Relaxed surfaces of YMoO3 (Pnma)

Miller indices refer to the conventional cell with roughly a = 5.9 Å, b = 8.1 Å, c = 5.5 Å. A slab's termination, or an adsorbate's site, needn't be the most stable one. Unless it was free, the lattice is the bulk crystal's, which may come from another functional.

A (121) slab (12 Mo, 36 O and 12 Y atoms), relaxed in r2SCAN+U:
60
Lattice="7.9475 0 0 -0.5231 11.1595 0 0 0 23.2679" pbc="T T F"
O 6.983 9.567 6.525
O 3.917 1.978 6.77
O -0.079 3.554 6.762
O 4.155 7.398 6.822
O 2.024 5.47 7.064
Y 2.031 2.985 7.409
Y 5.924 2.89 7.489
Mo 4.212 0.135 7.628
Mo 0.113 5.422 7.609
Mo -0.266 10.987 7.569
O 6.253 0.691 7.748
O 1.763 10.41 7.709
Mo 3.93 5.651 7.757
Y 2.265 8.243 7.805
Y 5.985 8.182 7.79
O 5.955 5.407 8.061
O 0.22 7.457 8.395
O 4.309 9.483 8.661
O 1.06 1.545 8.793
O 3.409 3.911 8.897
O 3.074 6.718 9.275
O 0.458 4.545 9.385
O 7.45 10.108 9.401
O 3.985 0.788 9.514
O 6.214 2.767 9.678
Y 6.164 0.242 10.07
Y 1.995 0.056 10.254
O 5.95 7.604 10.252
Mo 0.257 2.709 10.37
Mo 4.23 2.708 10.37
Mo -0.006 8.289 10.37
Mo 3.968 8.288 10.37
Y 6.466 5.361 10.485
O 1.986 8.973 10.489
Y 2.297 5.177 10.67
O 2.246 2.649 11.063
O 4.475 4.628 11.227
O 0.486 6.469 11.339
O 0.055 0.873 11.355
O 4.864 9.858 11.464
O 5.048 1.508 11.844
O 7.403 3.872 11.946
O 3.625 7.091 12.078
O -0.232 9.12 12.347
O 2.505 0.005 12.684
Y 5.673 8.33 12.931
Y 1.953 8.397 12.95
O 2.207 4.725 12.993
O 6.174 6.164 13.03
Mo 4.009 10.925 12.981
Mo 4.248 5.28 13.113
Mo -0.123 11.156 13.131
Mo 0.257 5.59 13.171
Y 6.432 2.433 13.33
Y 2.538 2.526 13.25
O 5.913 11.116 13.675
O 3.788 9.177 13.917
O 0.594 1.864 13.978
O 4.545 3.439 13.972
O 0.955 7.011 14.214

A (121) slab with H added as an adsorbate (1 H, 12 Mo, 36 O and 12 Y atoms, net moment 1 μB), relaxed in r2SCAN+U with the first 20 atoms held:
61
Lattice="7.9475 0 0 -0.5231 11.1595 0 0 0 23.2679" pbc="T T F"
O 6.983 9.567 6.525
O 3.917 1.978 6.77
O -0.079 3.554 6.762
O 4.155 7.398 6.822
O 2.024 5.47 7.064
Y 2.031 2.985 7.409
Y 5.924 2.89 7.489
Mo 4.212 0.135 7.628
Mo 0.113 5.422 7.609
Mo -0.266 10.987 7.569
O 6.253 0.691 7.748
O 1.763 10.41 7.709
Mo 3.93 5.651 7.757
Y 2.265 8.243 7.805
Y 5.985 8.182 7.79
O 5.955 5.407 8.061
O 0.22 7.457 8.395
O 4.309 9.483 8.661
O 1.06 1.545 8.793
O 3.409 3.911 8.897
O 3.086 6.726 9.277
O 0.476 4.56 9.374
O 7.452 10.109 9.412
O 3.968 0.773 9.517
O 6.204 2.785 9.676
Y 6.164 0.246 10.071
Y 1.954 0.069 10.25
O 5.962 7.599 10.324
Mo 0.258 2.709 10.358
Mo 4.22 2.693 10.371
Mo 0.026 8.282 10.384
Mo 3.966 8.296 10.383
Y 6.482 5.356 10.466
O 1.998 8.975 10.454
Y 2.317 5.172 10.672
O 2.241 2.627 11.058
O 4.496 4.616 11.205
O 7.852 0.955 11.396
O 0.527 6.473 11.371
O 4.922 9.855 11.492
O 4.99 1.468 11.888
O 7.438 3.894 11.912
O 3.641 7.055 12.069
O -0.17 9.07 12.36
O 2.55 0.044 12.582
Y 5.709 8.221 12.87
O 2.249 4.681 12.992
O 6.215 6.086 13.036
Y 1.954 8.276 13.045
Mo 3.951 10.849 12.954
Mo 4.292 5.225 13.109
Y 6.561 2.398 13.215
Y 2.61 2.496 13.244
Mo 0.294 5.52 13.174
Mo 0.077 11.021 13.244
O 4.653 3.41 13.942
O 3.84 9.107 13.914
O 5.93 11.015 13.883
O 0.668 1.831 13.96
O 0.999 6.876 14.292
H 5.898 10.847 14.833

A (121) slab with H added as an adsorbate (1 H, 12 Mo, 36 O and 12 Y atoms, net moment 1 μB), relaxed in r2SCAN+U with the first 20 atoms held:
61
Lattice="7.9475 0 0 -0.5231 11.1595 0 0 0 23.2679" pbc="T T F"
O 6.983 9.567 6.525
O 3.917 1.978 6.77
O -0.079 3.554 6.762
O 4.155 7.398 6.822
O 2.024 5.47 7.064
Y 2.031 2.985 7.409
Y 5.924 2.89 7.489
Mo 4.212 0.135 7.628
Mo 0.113 5.422 7.609
Mo -0.266 10.987 7.569
O 6.253 0.691 7.748
O 1.763 10.41 7.709
Mo 3.93 5.651 7.757
Y 2.265 8.243 7.805
Y 5.985 8.182 7.79
O 5.955 5.407 8.061
O 0.22 7.457 8.395
O 4.309 9.483 8.661
O 1.06 1.545 8.793
O 3.409 3.911 8.897
O 3.066 6.693 9.269
O 0.452 4.536 9.373
O 7.443 10.131 9.419
O 3.991 0.798 9.524
O 6.19 2.754 9.7
Y 6.127 0.187 10.093
Y 2.001 0.048 10.238
O 5.959 7.6 10.19
Mo 0.238 2.715 10.356
Mo 4.209 2.721 10.387
Mo 0.002 8.286 10.358
Mo 3.978 8.282 10.352
O 1.992 8.957 10.436
Y 6.459 5.377 10.465
Y 2.282 5.159 10.674
O 2.215 2.666 11.051
O 4.493 4.604 11.299
O 0.467 6.458 11.306
O 7.873 0.942 11.422
O 4.801 9.823 11.452
O 7.423 3.924 11.941
O 4.869 1.658 12.024
O 3.594 7.107 12.053
O -0.184 9.152 12.32
O 1.988 11.149 12.498
Y 2.031 8.524 12.926
O 2.25 4.734 13.004
Y 5.699 8.5 12.967
Mo 4.244 5.474 13.084
O 6.181 6.287 13.058
Mo -0.067 11.128 13.114
Y 2.632 2.458 13.201
Mo 0.284 5.659 13.166
Mo 4 11.094 13.201
Y 6.618 2.379 13.263
O 5.981 11.098 13.694
O 0.704 1.871 13.941
O 3.836 9.176 13.955
O 4.732 3.577 14.162
O 1.033 7.074 14.159
H 4.719 3.72 15.115

A (121) slab with H added as an adsorbate (1 H, 12 Mo, 36 O and 12 Y atoms, net moment 1 μB), relaxed in r2SCAN+U with the first 20 atoms held:
61
Lattice="7.9475 0 0 -0.5231 11.1595 0 0 0 23.2679" pbc="T T F"
O 6.983 9.567 6.525
O 3.917 1.978 6.77
O -0.079 3.554 6.762
O 4.155 7.398 6.822
O 2.024 5.47 7.064
Y 2.031 2.985 7.409
Y 5.924 2.89 7.489
Mo 4.212 0.135 7.628
Mo 0.113 5.422 7.609
Mo -0.266 10.987 7.569
O 6.253 0.691 7.748
O 1.763 10.41 7.709
Mo 3.93 5.651 7.757
Y 2.265 8.243 7.805
Y 5.985 8.182 7.79
O 5.955 5.407 8.061
O 0.22 7.457 8.395
O 4.309 9.483 8.661
O 1.06 1.545 8.793
O 3.409 3.911 8.897
O 3.094 6.729 9.289
O 0.451 4.571 9.397
O 7.461 10.14 9.427
O 3.987 0.763 9.524
O 6.212 2.717 9.684
Y 6.152 0.244 10.062
O 5.962 7.642 10.171
Y 1.999 0.067 10.254
Mo 0.251 2.73 10.345
Mo 4.229 2.717 10.364
Mo 0.008 8.294 10.367
Mo 3.984 8.312 10.377
Y 6.428 5.413 10.529
O 1.997 8.987 10.508
Y 2.341 5.167 10.689
O 2.23 2.674 11.048
O 4.505 4.564 11.211
O -0.031 0.947 11.425
O 0.567 6.508 11.366
O 4.841 9.888 11.494
O 4.968 1.572 11.929
O 7.455 3.91 11.931
O 3.678 7.144 12.109
O -0.228 9.117 12.359
O 2.497 0.054 12.628
O 6.217 6.268 12.893
O 2.243 4.747 13.029
Y 1.939 8.357 12.961
Y 5.657 8.418 13.038
Mo 3.987 10.954 13.028
Mo -0.109 11.1 13.11
Y 6.593 2.388 13.224
Y 2.544 2.534 13.194
Mo 4.265 5.497 13.223
Mo 0.258 5.617 13.176
O 5.932 11.005 13.695
O 0.656 1.847 13.956
O 3.692 9.256 13.956
O 4.662 3.439 14.168
O 0.875 7.036 14.248
H 4.672 3.662 15.106

A (121) slab with H added as an adsorbate (1 H, 12 Mo, 36 O and 12 Y atoms, net moment 1 μB), relaxed in r2SCAN+U with the first 20 atoms held:
61
Lattice="7.9475 0 0 -0.5231 11.1595 0 0 0 23.2679" pbc="T T F"
O 6.983 9.567 6.525
O 3.917 1.978 6.77
O -0.079 3.554 6.762
O 4.155 7.398 6.822
O 2.024 5.47 7.064
Y 2.031 2.985 7.409
Y 5.924 2.89 7.489
Mo 4.212 0.135 7.628
Mo 0.113 5.422 7.609
Mo -0.266 10.987 7.569
O 6.253 0.691 7.748
O 1.763 10.41 7.709
Mo 3.93 5.651 7.757
Y 2.265 8.243 7.805
Y 5.985 8.182 7.79
O 5.955 5.407 8.061
O 0.22 7.457 8.395
O 4.309 9.483 8.661
O 1.06 1.545 8.793
O 3.409 3.911 8.897
O 3.058 6.699 9.262
O 0.481 4.53 9.373
O 7.425 10.081 9.386
O 4.011 0.811 9.515
O 6.234 2.808 9.696
Y 6.147 0.199 10.114
Y 2.016 0.039 10.217
O 5.946 7.575 10.264
Mo 3.967 8.274 10.346
Mo 0.284 2.702 10.388
Mo 4.244 2.727 10.38
Y 6.478 5.324 10.446
Mo -0.018 8.28 10.37
O 1.979 8.942 10.444
Y 2.299 5.16 10.654
O 2.272 2.644 11.082
O 4.478 4.663 11.232
O 0.072 0.848 11.323
O 0.466 6.452 11.32
O 4.79 9.831 11.462
O 5.037 1.581 11.906
O 7.48 3.912 11.985
O 3.612 7.122 12.066
O -0.25 9.107 12.347
O 1.989 11.047 12.49
Y 5.619 8.349 12.889
Y 2.034 8.597 12.867
O 2.161 4.739 12.991
Mo 0.431 0.003 13.114
Mo 4.253 5.328 13.109
O 6.254 6.11 13.075
Mo 4.034 11.074 13.139
Mo 0.3 5.671 13.17
Y 2.661 2.439 13.285
Y 6.466 2.457 13.388
O 6.499 0.05 13.686
O 0.663 1.882 13.925
O 3.845 9.175 13.929
O 4.622 3.596 13.984
O 0.954 7.019 14.144
H 3.984 1.003 14.459

A (121) slab with H added as an adsorbate (1 H, 12 Mo, 36 O and 12 Y atoms, net moment 1 μB), relaxed in r2SCAN+U with the first 20 atoms held:
61
Lattice="7.9475 0 0 -0.5231 11.1595 0 0 0 23.2679" pbc="T T F"
O 6.983 9.567 6.525
O 3.917 1.978 6.77
O -0.079 3.554 6.762
O 4.155 7.398 6.822
O 2.024 5.47 7.064
Y 2.031 2.985 7.409
Y 5.924 2.89 7.489
Mo 4.212 0.135 7.628
Mo 0.113 5.422 7.609
Mo -0.266 10.987 7.569
O 6.253 0.691 7.748
O 1.763 10.41 7.709
Mo 3.93 5.651 7.757
Y 2.265 8.243 7.805
Y 5.985 8.182 7.79
O 5.955 5.407 8.061
O 0.22 7.457 8.395
O 4.309 9.483 8.661
O 1.06 1.545 8.793
O 3.409 3.911 8.897
O 3.071 6.696 9.275
O 0.464 4.536 9.382
O 7.41 10.089 9.38
O 4.003 0.806 9.524
O 6.221 2.767 9.697
Y 6.135 0.195 10.116
Y 2.006 0.042 10.225
O 5.958 7.6 10.315
Mo -0.001 8.286 10.331
Mo 0.267 2.699 10.378
Mo 4.237 2.732 10.377
Mo 3.963 8.283 10.353
O 1.982 8.946 10.396
Y 6.486 5.341 10.491
Y 2.293 5.151 10.669
O 2.258 2.672 11.083
O 4.477 4.675 11.224
O 0.067 0.844 11.334
O 0.515 6.49 11.323
O 4.756 9.825 11.507
O 5 1.601 11.936
O 7.449 3.893 11.962
O 3.643 7.198 12.123
O -0.219 9.184 12.278
O 1.993 11.04 12.521
Y 5.764 8.325 12.801
Y 1.937 8.536 12.844
O 2.248 4.761 13.018
O 6.228 6.184 13.017
Mo 0.45 0.057 13.147
Mo 4.274 5.356 13.11
Mo 4.026 11.143 13.129
Mo 0.318 5.648 13.163
Y 2.666 2.543 13.276
Y 6.482 2.505 13.401
O 6.494 0.123 13.701
O 0.694 1.901 13.978
O 4.63 3.588 14.016
O 0.997 7.144 14.14
O 3.874 9.18 14.112
H 3.837 9.317 15.061

A (121) slab with H added as an adsorbate (1 H, 12 Mo, 36 O and 12 Y atoms, net moment 1 μB), relaxed in r2SCAN+U with the first 20 atoms held:
61
Lattice="7.9475 0 0 -0.5231 11.1595 0 0 0 23.2679" pbc="T T F"
O 6.983 9.567 6.525
O 3.917 1.978 6.77
O -0.079 3.554 6.762
O 4.155 7.398 6.822
O 2.024 5.47 7.064
Y 2.031 2.985 7.409
Y 5.924 2.89 7.489
Mo 4.212 0.135 7.628
Mo 0.113 5.422 7.609
Mo -0.266 10.987 7.569
O 6.253 0.691 7.748
O 1.763 10.41 7.709
Mo 3.93 5.651 7.757
Y 2.265 8.243 7.805
Y 5.985 8.182 7.79
O 5.955 5.407 8.061
O 0.22 7.457 8.395
O 4.309 9.483 8.661
O 1.06 1.545 8.793
O 3.409 3.911 8.897
O 3.07 6.717 9.265
O 0.438 4.581 9.427
O 7.44 10.113 9.39
O 3.982 0.782 9.512
O 6.211 2.748 9.681
Y 6.16 0.243 10.067
Y 1.99 0.06 10.241
O 5.96 7.602 10.257
Mo 0.252 2.7 10.369
Mo 4.225 2.699 10.371
Mo 0.001 8.29 10.365
Mo 3.976 8.273 10.351
Y 6.489 5.388 10.539
O 2 8.984 10.461
Y 2.295 5.201 10.695
O 2.239 2.647 11.068
O 4.488 4.609 11.212
O 0.052 0.866 11.353
O 0.647 6.607 11.392
O 4.881 9.828 11.451
O 5.039 1.485 11.851
O 7.393 3.812 11.974
O 3.647 7.018 12.044
O -0.251 9.051 12.385
O 1.958 11.153 12.658
Y 1.912 8.28 12.816
O 6.168 6.095 12.935
Y 5.623 8.266 12.903
Mo 3.967 10.874 12.938
O 2.201 4.681 13.04
Mo 4.254 5.184 13.113
Mo -0.159 11.092 13.105
Y 2.482 2.48 13.262
Mo 0.163 5.33 13.252
Y 6.409 2.365 13.39
O 5.876 11.039 13.669
O 3.699 9.1 13.839
O 0.559 1.775 13.992
O 4.492 3.37 14
O 0.898 7.028 14.368
H 1.212 6.797 15.245

A (121) slab (12 Mo, 36 O and 12 Y atoms), relaxed in r2SCAN+U with the first 20 atoms held:
60
Lattice="7.9475 0 0 -0.5231 11.1595 0 0 0 23.2679" pbc="T T F"
O 6.983 9.567 6.525
O 3.917 1.978 6.77
O -0.079 3.554 6.762
O 4.155 7.398 6.822
O 2.024 5.47 7.064
Y 2.031 2.985 7.409
Y 5.924 2.89 7.489
Mo 4.212 0.135 7.628
Mo 0.113 5.422 7.609
Mo -0.266 10.987 7.569
O 6.253 0.691 7.748
O 1.763 10.41 7.709
Mo 3.93 5.651 7.757
Y 2.265 8.243 7.805
Y 5.985 8.182 7.79
O 5.955 5.407 8.061
O 0.22 7.457 8.395
O 4.309 9.483 8.661
O 1.06 1.545 8.793
O 3.409 3.911 8.897
O 3.074 6.718 9.264
O 0.455 4.545 9.401
O 7.439 10.123 9.387
O 3.986 0.782 9.511
O 6.218 2.768 9.688
Y 6.16 0.238 10.069
Y 1.993 0.058 10.246
O 5.952 7.581 10.279
Mo 0.259 2.689 10.376
Mo 4.231 2.699 10.37
Mo -0.006 8.299 10.362
Mo 3.968 8.272 10.36
Y 6.52 5.368 10.527
O 1.993 8.98 10.469
Y 2.287 5.192 10.667
O 2.25 2.617 11.058
O 4.497 4.604 11.23
O 0.615 6.584 11.307
O 0.053 0.858 11.361
O 4.889 9.822 11.454
O 5.053 1.482 11.84
O 7.46 3.833 12.002
O 3.644 7.013 12.051
O -0.261 9.061 12.383
O 2.481 0.019 12.673
Y 1.887 8.251 12.862
Y 5.617 8.258 12.9
Mo 3.969 10.873 12.936
O 2.127 4.654 12.984
O 6.186 6.04 12.996
Mo 4.204 5.189 13.111
Mo -0.164 11.095 13.12
Y 2.47 2.452 13.255
Mo 0.166 5.434 13.322
Y 6.409 2.372 13.371
O 5.871 11.052 13.668
O 3.709 9.099 13.828
O 0.544 1.784 14
O 4.475 3.375 13.972
O 0.872 6.892 14.212
